Relaxed surfaces of Ta7Cu3O19 (P63/m)

Miller indices refer to the conventional cell with roughly a = 6.2 Å, c = 20.2 Å. A slab's termination, or an adsorbate's site, needn't be the most stable one. Unless it was free, the lattice is the bulk crystal's, which may come from another functional.

A (10-15) slab (24 Cu, 152 O and 56 Ta atoms), relaxed in r2SCAN+U with the first 86 atoms held:
232
Lattice="6.2321 0 0 3.1161 33.721 0 0 0 27.7142" pbc="T T F"
O 3.116 5.825 11.485
O 7.855 26.275 11.49
O 5.465 33.383 11.49
Ta 1.119 5.78 11.69
O 1.623 12.95 11.708
O 3.89 22.452 11.896
Ta 7.351 32.917 11.905
O 3.116 33.126 11.918
O 3.116 15.236 12.044
O 7.006 15.806 12.027
O 0.665 2.025 12.144
Ta 8.212 21.928 12.223
O 3.78 8.312 12.317
Ta 5.096 15.345 12.438
O 6.232 22.275 12.438
Cu 1.558 9.966 12.511
Cu 4.674 9.966 12.511
O 5.568 24.945 12.487
Cu 3.116 26.826 12.511
Ta 6.232 26.826 12.511
O 6.896 28.707 12.535
Ta 4.252 4.586 12.584
O 6.232 31.377 12.584
O 5.568 11.62 12.705
Ta 4.252 31.724 12.799
O 2.451 17.906 12.878
O 2.342 4.125 12.995
O 6.232 4.695 12.978
O 3.116 20.526 13.104
Ta 5.113 20.735 13.117
O 8.574 31.2 13.126
O 1.493 6.981 13.314
Ta 1.997 14.152 13.332
O 6.232 14.106 13.536
O 6.999 20.269 13.532
O 4.609 27.377 13.532
O 4.201 0.131 13.563
Ta 0.861 3.035 13.746
O 3.883 13.623 13.663
O 4.657 3.062 13.791
O 4.657 30.137 13.923
O 4.076 6.061 14.003
O 4.866 16.402 14.005
O 2.156 22.876 14.038
Ta 7.093 30.173 13.961
Ta 3.116 7.806 14.129
Cu 6.232 7.806 14.129
Cu 4.674 24.666 14.129
Cu 7.79 24.666 14.129
O 7.192 26.457 14.221
O 2.156 9.551 14.255
Ta 2.255 19.16 14.298
O 4.691 19.196 14.336
O 4.482 32.931 14.253
O 1.575 12.55 14.467
Ta 5.371 12.577 14.512
O 2.349 1.989 14.595
O 6.232 1.506 14.722
O 2.031 15.481 14.695
O 4.739 21.956 14.727
O 8.581 29.064 14.727
Ta 4.235 1.46 14.926
O 4.739 8.631 14.945
O 7.006 18.133 15.132
Ta 4.235 28.598 15.141
O 6.232 28.807 15.155
O 6.232 10.917 15.281
O 3.89 11.487 15.264
O 6.897 31.427 15.38
Ta 5.096 17.609 15.46
O 0.664 3.992 15.553
Cu 1.558 5.646 15.747
Cu 4.674 5.646 15.747
Ta 1.98 11.026 15.674
O 3.116 17.956 15.674
O 2.452 20.625 15.724
Ta 3.116 22.507 15.747
Cu 6.232 22.507 15.747
Ta 1.136 0.267 15.82
O 3.78 24.388 15.771
O 3.116 27.058 15.82
O 2.452 7.3 15.942
Ta 7.368 27.405 16.035
O 5.567 13.587 16.114
O 3.116 0.376 16.214
O 8.574 33.527 16.231
O 4.531 5.307 6.796
O 3.163 15.576 6.797
O 1.242 5.28 6.998
Cu 3.509 13.803 7.186
O 4.121 27.751 7.439
O 3.824 12.029 7.463
O 2.174 18.399 7.531
O 7.384 21.213 7.521
O 4.964 25.068 7.578
O 8.532 31.429 7.564
Cu 7.82 33.117 7.593
Ta 2.983 5.213 7.809
O 5.932 10.06 7.855
O 4.057 1.067 7.991
O 3.773 20.699 7.999
Ta 3.161 16.865 8.065
O 6.953 27.182 8.069
Ta 6.029 5.329 8.239
Ta 5.614 21.249 8.17
O 8.211 24.321 8.239
O 2.948 3.521 8.27
O 2.487 9.591 8.347
Ta 8.726 27.868 8.291
O 4.906 30.705 8.329
Cu 5.604 33.628 8.314
O 6.548 7.326 8.353
Ta 4.187 10.56 8.436
O 5.537 3.552 8.642
O 4.996 16.948 8.617
Ta 5.23 26.388 8.649
Ta 2.157 19.998 8.742
O 6.122 19.588 8.86
O 4.144 6.107 9.104
Ta 7.027 8.982 9.084
O 6.895 12.646 9.118
Cu 1.577 14.234 9.072
Ta 3.378 31.365 9.07
Cu 6.443 31.268 9.173
O 3.885 33.29 9.166
O 8.691 29.409 9.306
Cu 5.349 15.113 9.38
O 3.188 26.591 9.429
Ta 4.118 2.284 9.45
O 2.305 15.927 9.47
O 5.633 22.267 9.603
O 4.886 8.813 9.733
O 1.06 5.212 9.806
O 3.184 18.446 9.813
Ta 8.277 24.882 9.886
O 6.199 25.014 9.878
O 2.315 1.853 10.051
O 4.509 11.42 10.087
Ta 5.227 18.355 10.243
O 2.037 7.804 10.306
O 3.842 24.347 10.349
O 7.81 31.848 10.325
O 1.958 20.795 10.432
O 5.018 0.974 10.552
Ta 3.912 7.462 10.597
O 6.974 17.855 10.596
O 7.03 10.26 10.682
Ta 0.906 0.762 10.779
Ta 6.312 12.191 10.802
O 5.39 27.289 10.77
Cu 4.818 29.093 10.855
Cu 7.622 29.334 10.895
O 4.387 3.611 11
O 5.293 13.949 10.959
O 4.096 30.838 11.001
O 7.699 23.414 11.068
Ta 5.391 23.629 11.092
Cu 3.127 11.964 11.218
Ta 2.269 16.896 11.338
O 4.518 16.954 11.332
O 5.643 6.588 11.357
O 5.093 19.795 11.408
O 6.232 16.167 16.238
O 5.421 26.81 16.3
Ta 1.995 16.488 16.425
O 4.563 2.686 16.507
Ta 5.131 9.87 16.579
O 3.124 9.798 16.726
O 7.783 23 16.727
O 3.936 16.01 16.775
O 4.333 29.428 16.85
O 6.999 9.399 16.927
O 4.86 32.392 16.994
Ta 3.951 25.765 17.147
O 7.909 25.767 17.054
Ta 7.105 32.488 17.052
O 0.979 1.659 17.219
O 5.308 18.619 17.183
O 1.811 12.059 17.293
Cu 3.055 3.461 17.372
O 4.24 22.055 17.379
Ta 6.202 3.214 17.485
O 5.193 5.194 17.488
Cu 8.001 20.146 17.518
O 8.656 31.458 17.496
O 1.511 14.903 17.588
Ta 5.414 14.952 17.587
O 4.611 8.275 17.768
O 7.791 17.583 17.849
Cu 4.247 20.154 17.759
O 7.098 28.142 17.84
Ta 2.328 8.402 17.933
O 5.464 24.803 17.876
O 5.033 11.059 18.069
Ta 4.1 30.998 18.052
O 1.575 4.223 18.314
O 0.772 7.17 18.31
O 3.867 13.961 18.368
O 6.393 30.679 18.497
Ta 1.955 13.325 18.589
O 3.144 24.351 18.581
Ta 7.345 24.554 18.581
Ta 5.162 6.628 18.659
O 3.712 26.899 18.782
O 6.979 33.375 18.754
O 5.735 16.297 18.945
Ta 6.086 18.221 18.872
O 3.181 6.664 19.039
Ta 4.561 23.02 19.008
O 2.813 29.504 18.966
Cu 4.579 1.301 19.106
O 5.467 2.912 19.116
O 6.268 13.505 19.053
O 7.333 19.645 19.273
Ta 6.997 29.151 19.339
O 2.337 9.375 19.359
O 6.437 23.024 19.386
Ta 4.757 12.239 19.53
Ta 1.651 5.554 19.697
Cu 2.899 19.401 19.696
O 4.648 18.853 19.829
O 7.245 25.763 19.831
O 4.143 31.553 19.808
Cu 5.514 32.813 19.769
O 2.854 12.45 20.005
Ta 3.548 28.198 20.03
O 6 5.905 20.194
O 3.792 22.114 20.274
O 5.348 28.771 20.297
O 8.12 28.338 20.885
O 5.447 11.581 20.958
O 2.361 4.85 21.094

A (10-10) slab (12 Cu, 76 O and 28 Ta atoms), relaxed in r2SCAN+U with the first 42 atoms held:
116
Lattice="6.2321 0 0 0 20.2205 0 0 0 24.8364" pbc="T T F"
O 5.147 5.055 11.122
O 5.465 13.225 11.064
O 5.465 17.105 11.064
O 4.739 1.147 11.356
Ta 5.113 3.167 11.368
Ta 5.113 6.943 11.368
O 4.739 8.963 11.356
Cu 0 0 11.527
Ta 3.116 0 11.527
O 3.116 3.304 11.527
O 3.116 6.807 11.527
Cu 0 10.11 11.527
Ta 3.116 10.11 11.527
O 3.116 13.414 11.527
O 3.116 16.917 11.527
O 1.493 11.257 11.698
Ta 1.119 13.277 11.686
Ta 1.119 17.053 11.686
O 1.493 19.073 11.698
O 1.085 15.165 11.932
O 0.767 3.115 11.989
O 0.767 6.995 11.989
O 4.076 11.257 12.847
O 4.076 19.073 12.847
O 2.452 1.147 13.018
O 2.452 8.963 13.018
O 4.482 15.165 13.083
Ta 4.252 13.277 13.177
Ta 4.252 17.053 13.177
O 4.691 3.115 13.33
Ta 2.255 3.167 13.336
Ta 2.255 6.943 13.336
O 4.691 6.995 13.33
O 0 12.897 13.326
O 0 17.433 13.326
O 2.451 5.055 13.488
O 2.342 13.225 13.792
O 2.342 17.105 13.792
Cu 1.558 0 14.225
Cu 4.674 0 14.225
Cu 1.558 10.11 14.225
Cu 4.674 10.11 14.225
O 5.123 1.605 7.344
O 5.123 8.506 7.344
O 1.102 15.165 7.271
O 5.359 5.055 7.382
O 0.831 11.485 7.56
O 0.831 18.846 7.56
O 1.366 3.156 7.893
O 1.366 6.954 7.893
O 3.052 13.04 7.891
Ta 1.112 13.286 7.947
Ta 1.112 17.045 7.947
O 3.052 17.291 7.891
Ta 5.625 3.197 8
Ta 5.625 6.913 8
O 5.5 13.417 8.528
O 5.5 16.914 8.528
Cu 4.753 0.069 8.555
Cu 4.753 10.041 8.555
Cu 1.38 10.19 8.789
Cu 1.38 20.141 8.789
O 3.952 3.283 9.192
O 3.952 6.827 9.192
Ta 3.954 13.297 9.554
O 3.698 15.165 9.645
Ta 3.954 17.034 9.554
Ta 2.092 3.168 9.679
Ta 2.092 6.942 9.679
O 0.02 2.808 9.8
O 0.02 7.302 9.8
O 1.535 13.313 9.805
O 1.535 17.017 9.805
O 1.774 5.055 9.924
O 3.83 11.159 10.013
O 3.83 19.172 10.013
O 2.166 1.17 10.135
O 2.166 8.94 10.135
O 0.779 3.011 14.742
O 0.779 7.099 14.742
Ta 0.879 13.267 15.11
Ta 0.879 17.064 15.11
O 4.688 13.404 15.153
O 4.688 16.927 15.153
O 3.103 2.97 15.297
Ta 5.071 3.131 15.25
O 4.984 5.055 15.321
Ta 5.071 6.979 15.25
O 3.103 7.14 15.297
O 0.601 15.165 15.259
O 0.737 11.254 15.376
O 0.737 19.076 15.376
O 5.174 1.007 15.723
O 5.174 9.103 15.723
O 2.374 13.331 16.409
O 2.374 17 16.409
Ta 1.631 3.256 16.666
Ta 1.631 6.854 16.666
Ta 5.77 10.686 16.83
Ta 5.77 19.645 16.83
Ta 4.155 13.358 16.935
Ta 4.155 16.972 16.935
O 5.993 3.203 16.99
O 5.993 6.908 16.99
O 6.064 12.765 17.023
O 6.064 17.565 17.023
O 2.076 5.055 17.136
O 4.024 11.424 17.511
O 4.024 18.906 17.511
O 4.278 15.165 17.636
Cu 2.754 0.175 17.731
Cu 2.754 9.935 17.731
O 2.364 2.064 17.759
O 2.364 8.046 17.759
O 0.597 10.118 18.095
O 0.597 20.213 18.095

A (10-12) slab (18 Cu, 114 O and 42 Ta atoms), relaxed in r2SCAN+U with the first 92 atoms held:
174
Lattice="6.2321 0 0 0 22.9213 0 0 0 31.2424" pbc="T T F"
O 4.866 0.109 11.868
O 5.465 9.343 11.919
O 0.774 2.154 12.156
Ta 1.997 20.707 12.211
O 3.116 9.292 12.416
O 0 20.752 12.416
Ta 1.119 9.096 12.492
Ta 3.977 13.354 12.534
O 4.076 6.767 12.565
O 1.541 13.397 12.564
Ta 5.096 1.819 12.674
O 3.116 2.224 12.722
O 5.568 18.148 12.716
O 3.883 20.368 12.735
O 2.031 22.488 12.883
Cu 1.558 5.106 13.241
Cu 4.674 5.106 13.241
Cu 1.558 16.567 13.241
Cu 4.674 16.567 13.241
O 1.085 10.646 13.598
O 5.465 12.766 13.746
O 0 7.989 13.76
Ta 4.252 8.394 13.807
O 3.78 14.987 13.765
O 5.272 3.445 13.916
O 1.575 19.737 13.918
Ta 5.371 19.78 13.947
Ta 1.997 1.117 13.989
O 0 0.921 14.065
O 3.116 12.382 14.065
O 2.342 8.058 14.326
Ta 1.119 12.427 14.27
O 3.883 0.87 14.562
O 4.482 10.104 14.614
O 0.664 5.55 14.846
O 1.623 2.904 14.93
O 2.156 16.93 14.997
O 5.567 21.374 14.971
O 3.89 19.111 15.09
O 1.493 14.204 15.232
O 0 18.602 15.347
O 4.657 7.433 15.498
Ta 0.861 7.482 15.517
Ta 0 3.836 15.621
Cu 3.116 3.836 15.621
Ta 4.252 11.725 15.585
Cu 0 15.296 15.621
Ta 3.116 15.296 15.621
O 1.575 0.239 15.745
Ta 5.371 0.19 15.726
Ta 1.98 18.867 15.657
O 0 11.99 15.896
O 4.739 16.389 16.011
O 2.342 11.481 16.153
O 4.076 13.662 16.246
O 4.609 4.767 16.312
O 0.665 9.219 16.271
O 5.568 2.121 16.397
O 1.75 20.489 16.629
O 2.349 6.801 16.68
O 3.89 22.534 16.917
Ta 5.113 18.165 16.972
O 0 6.75 17.177
O 3.116 18.211 17.177
O 0.96 4.226 17.326
Ta 4.235 6.555 17.253
Ta 0.861 10.813 17.295
O 4.657 10.856 17.325
Ta 1.98 22.198 17.435
O 2.452 15.606 17.477
O 0.767 17.827 17.496
O 0 22.604 17.483
O 5.147 19.947 17.645
Cu 1.558 2.565 18.002
Cu 4.674 2.565 18.002
Cu 1.558 14.025 18.002
Cu 4.674 14.025 18.002
O 4.201 8.104 18.359
O 3.116 5.447 18.521
O 2.349 10.224 18.507
O 0.664 12.445 18.527
Ta 1.136 5.853 18.568
O 2.156 0.904 18.677
Ta 2.255 17.238 18.709
O 4.691 17.195 18.679
O 0 9.84 18.827
O 3.116 21.301 18.827
Ta 5.113 21.496 18.751
Ta 4.235 9.886 19.031
O 5.458 5.517 19.087
O 0.767 21.249 19.323
O 1.366 7.562 19.375
O 3.337 22.876 7.379
O 0.499 22.664 7.637
Ta 5.015 0.542 7.879
O 5.158 2.446 7.92
O 2.308 20.479 8.12
Cu 1.499 18.854 8.459
Cu 3.792 19.535 8.902
Ta 1.959 22.163 8.872
O 2.787 10.497 9.044
O 0.565 17.394 9.015
O 3.048 3.685 9.261
Ta 4.962 3.643 9.419
O 5.616 10.346 9.357
Ta 1.111 11.173 9.508
O 1.023 13.031 9.527
O 4.841 22.842 9.513
O 2.198 1.1 9.864
O 4.739 5.583 9.94
O 0.554 3.534 9.968
O 3.709 8.115 10.1
O 5.225 19.579 10.146
O 0.656 21.687 10.189
O 4.454 16.919 10.495
Ta 4.123 10.012 10.585
O 3.092 21.372 10.552
Cu 0.04 6.421 10.667
Ta 6.04 17.803 10.655
Ta 2.183 2.698 10.794
Cu 2.927 17.884 10.818
O 4.517 2.653 10.921
Ta 3.233 6.47 10.937
O 3.044 14.322 11.034
Ta 1.13 14.363 11.022
Ta 5.051 21.373 10.969
O 1.31 10.591 11.178
O 1.535 19.063 11.223
O 1.477 7.421 11.308
O 3.937 11.674 11.428
O 5.534 13.978 11.543
O 0.948 16.213 11.456
O 2.408 4.805 11.569
O 3.777 2.933 19.669
O 0.68 16.555 19.712
O 2.537 18.804 19.678
O 4.696 0.288 19.763
O 5.23 14.315 19.977
O 4.513 11.606 20.079
O 1.63 4.868 20.219
O 3.19 16.126 20.153
Ta 4.031 4.707 20.332
Ta 1.044 9.192 20.349
Ta 0.118 12.669 20.315
Ta 5.086 16.356 20.296
O 4.654 20.466 20.383
Cu 3.075 12.773 20.536
Ta 2.264 20.445 20.529
Ta 3.092 1.093 20.576
Cu 6.109 1.067 20.912
O 5.326 8.972 20.873
O 2.945 9.289 20.936
O 0.778 10.985 21.045
O 1.466 13.566 21.122
O 5.614 4.231 21.329
O 3.923 6.576 21.318
O 2.278 22.404 21.258
O 1.418 2.169 21.37
O 0.708 19.788 21.436
O 1.016 7.613 21.652
O 5.105 17.673 21.71
Ta 1.229 4.015 21.827
O 3.115 4.211 22.024
Ta 5.067 19.636 21.999
O 4.083 1.347 22.12
Ta 4.057 8.151 22.126
O 3.176 19.886 22.22
Cu 0.794 21.926 22.428
Cu 4.763 22.692 22.834
O 5.488 21.028 23.29
O 0.971 5.342 23.356
Ta 0.975 7.204 23.358
O 5.475 7.994 23.528
O 2.669 8.045 23.604

A (11-20) slab (24 Cu, 152 O and 56 Ta atoms), relaxed in r2SCAN+U with the first 102 atoms held:
232
Lattice="10.7943 0 0 0 20.2205 0 0 0 28.946" pbc="T T F"
Ta 1.65 3.167 11.779
Ta 5.556 3.167 11.796
O 5.802 5.055 11.83
Ta 1.65 6.943 11.779
Ta 5.556 6.943 11.796
O 1.32 1.147 11.955
O 1.32 8.963 11.955
Ta 8.985 3.167 12.054
Ta 8.985 6.943 12.054
O 5.86 13.225 12.148
O 8.529 13.225 12.141
O 5.86 17.105 12.148
O 8.529 17.105 12.141
O 9.303 1.147 12.251
O 8.833 5.055 12.25
O 9.303 8.963 12.251
Ta 0 0 12.915
Cu 5.397 0 12.915
O 7.196 2.787 12.915
O 0 3.304 12.915
O 0 6.807 12.915
O 7.196 7.323 12.915
Ta 0 10.11 12.915
Cu 5.397 10.11 12.915
O 3.598 12.897 12.915
O 0 13.414 12.915
O 0 16.917 12.915
O 3.598 17.433 12.915
O 1.491 11.257 13.579
O 1.962 15.165 13.58
O 1.491 19.073 13.579
O 2.265 3.115 13.689
O 4.935 3.115 13.682
O 2.265 6.995 13.689
O 4.935 6.995 13.682
Ta 1.809 13.277 13.776
Ta 1.809 17.053 13.776
O 9.474 11.257 13.875
O 9.474 19.073 13.875
Ta 5.238 13.277 14.034
O 4.992 15.165 14
Ta 5.238 17.053 14.034
Ta 9.144 13.277 14.051
Ta 9.144 17.053 14.051
O 9.238 15.165 14.281
O 5.226 11.257 14.408
O 5.226 19.073 14.408
Cu 2.699 0 14.473
Cu 8.096 0 14.473
O 0.171 1.147 14.538
O 8.991 3.115 14.49
O 8.991 6.995 14.49
O 0.171 8.963 14.538
Cu 2.699 10.11 14.473
Cu 8.096 10.11 14.473
O 7.2 13.225 14.456
O 7.2 17.105 14.456
O 6.954 5.055 14.665
Ta 0.159 3.167 14.912
Ta 7.047 3.167 14.895
O 0.405 5.055 14.946
Ta 0.159 6.943 14.912
Ta 7.047 6.943 14.895
O 6.718 1.147 15.071
O 6.718 8.963 15.071
Ta 3.588 3.167 15.17
Ta 3.588 6.943 15.17
O 0.463 13.225 15.264
O 3.132 13.225 15.257
O 0.463 17.105 15.264
O 3.132 17.105 15.257
O 3.906 1.147 15.367
O 3.436 5.055 15.366
O 3.906 8.963 15.367
Cu 0 0 16.031
Ta 5.397 0 16.031
O 1.799 2.787 16.031
O 5.397 3.304 16.031
O 5.397 6.807 16.031
O 1.799 7.323 16.031
Cu 0 10.11 16.031
Ta 5.397 10.11 16.031
O 8.995 12.897 16.031
O 5.397 13.414 16.031
O 5.397 16.917 16.031
O 8.995 17.433 16.031
O 6.889 11.257 16.695
O 7.359 15.165 16.696
O 6.889 19.073 16.695
O 7.663 3.115 16.805
O 10.332 3.115 16.798
O 7.663 6.995 16.805
O 10.332 6.995 16.798
Ta 7.206 13.277 16.892
Ta 7.206 17.053 16.892
O 4.077 11.257 16.991
O 4.077 19.073 16.991
O 10.389 15.165 17.116
Ta 3.747 13.277 17.167
Ta 10.635 13.277 17.15
Ta 3.747 17.053 17.167
Ta 10.635 17.053 17.15
O 5.341 7.071 7.426
O 2.007 3.028 7.51
O 5.267 2.973 7.457
O 2.049 7.163 7.486
O 8.638 7.057 7.95
O 8.849 3.021 8.202
Ta 3.689 3.132 8.437
O 0.14 5.128 8.364
Ta 3.732 6.96 8.421
O 0.101 1.267 8.548
O 6.914 4.957 8.501
O 10.649 8.8 8.476
O 3.64 5.077 8.556
Ta 6.962 6.804 8.625
Cu 8.753 9.063 8.603
Ta 0.297 3.071 8.673
Ta 7.067 3.052 8.681
Ta 0.456 6.958 8.677
O 6.662 1.041 8.789
O 6.817 9.084 8.824
O 4.044 9.011 8.975
O 3.911 1.119 9.084
O 9.14 13.053 9.71
O 5.492 13.448 9.725
O 5.516 16.89 9.724
O 9.126 17.282 9.702
Ta 5.367 0.215 9.821
O 2.031 7.084 9.835
Ta 5.436 9.898 9.812
Cu 10.661 10.08 9.803
Cu 10.694 20.204 9.803
O 1.928 3.062 9.851
O 5.273 3.245 9.875
O 5.252 6.864 9.869
O 6.908 11.357 10.276
O 6.899 19.008 10.342
O 7.397 15.168 10.412
O 3.99 18.959 10.423
O 4.037 11.331 10.493
O 7.614 3.042 10.6
O 10.371 3.19 10.586
O 10.472 6.943 10.588
O 7.66 6.98 10.571
Ta 7.394 13.254 10.577
Ta 7.396 17.097 10.574
O 1.752 13.17 10.782
O 10.534 15.164 10.833
O 1.734 17.16 10.787
Cu 2.584 0.055 10.934
Cu 8.291 10.083 10.925
Ta 4.123 13.268 10.944
Ta 10.665 13.269 10.944
Ta 4.138 17.063 10.944
Ta 10.658 17.07 10.944
O 3.731 15.168 10.971
Cu 2.666 10.095 11.123
Cu 8.154 20.215 11.176
O 10.604 11.258 11.306
O 10.564 19.065 11.316
O 5.618 1.086 11.464
O 5.664 9.022 11.457
O 3.606 2.983 11.66
O 1.636 5.065 11.734
O 3.62 7.157 11.675
O 3.824 15.166 17.276
O 1.771 17.209 17.337
O 1.793 13.126 17.361
O 10.592 11.224 17.49
O 10.567 19.123 17.512
O 5.627 1.171 17.655
O 5.586 8.946 17.732
Cu 8.062 10.078 17.686
Cu 2.799 0.049 17.859
Cu 7.906 0.018 17.905
O 1.604 5.027 17.946
Ta 5.954 6.979 17.947
Cu 2.831 10.11 17.946
Ta 1.243 3.164 17.972
Ta 5.54 3.204 17.98
Ta 1.634 6.993 17.98
O 3.49 7.058 18.132
O 3.684 3.066 18.178
O 5.645 5.119 18.219
Ta 8.808 3.142 18.352
Ta 9.19 6.925 18.362
O 8.519 13.187 18.358
O 5.843 13.287 18.378
O 5.754 17.043 18.425
O 8.548 17.104 18.381
O 1.343 1.196 18.482
O 8.862 5.038 18.496
O 1.367 8.927 18.482
O 9.342 8.944 18.597
O 9.295 1.183 18.655
Cu 5.424 0.063 19.146
Ta 10.731 10.298 19.097
O 0.034 13.369 19.101
O 0.093 17.02 19.146
O 3.416 17.153 19.14
Ta 10.721 20.035 19.123
O 7.085 2.952 19.233
O 10.674 3.283 19.231
O 7.327 7.179 19.206
Cu 5.329 10.107 19.215
O 3.5 13.212 19.233
O 0.059 6.818 19.268
O 1.404 11.162 20.033
O 9.446 11.198 20.125
O 1.407 19.212 20.082
Ta 5.387 13.243 20.192
O 9.355 19.184 20.156
Ta 9.194 13.195 20.265
Ta 5.031 17.033 20.266
Ta 9.118 16.988 20.291
Cu 7.339 19.275 20.289
Cu 3.339 19.46 20.307
Cu 3.267 10.943 20.426
O 9.114 15.145 20.45
O 1.74 15.202 20.497
O 5.292 19.056 20.509
O 5.117 11.381 20.56
Ta 1.657 13.261 20.571
Ta 1.591 17.056 20.574
O 7.238 13.142 20.713
O 5.149 15.168 20.663
O 7.278 17.213 20.791
O 10.715 13.158 21.488
O 10.776 17.181 21.549
O 3.335 17.336 21.453
O 2.885 12.894 21.796
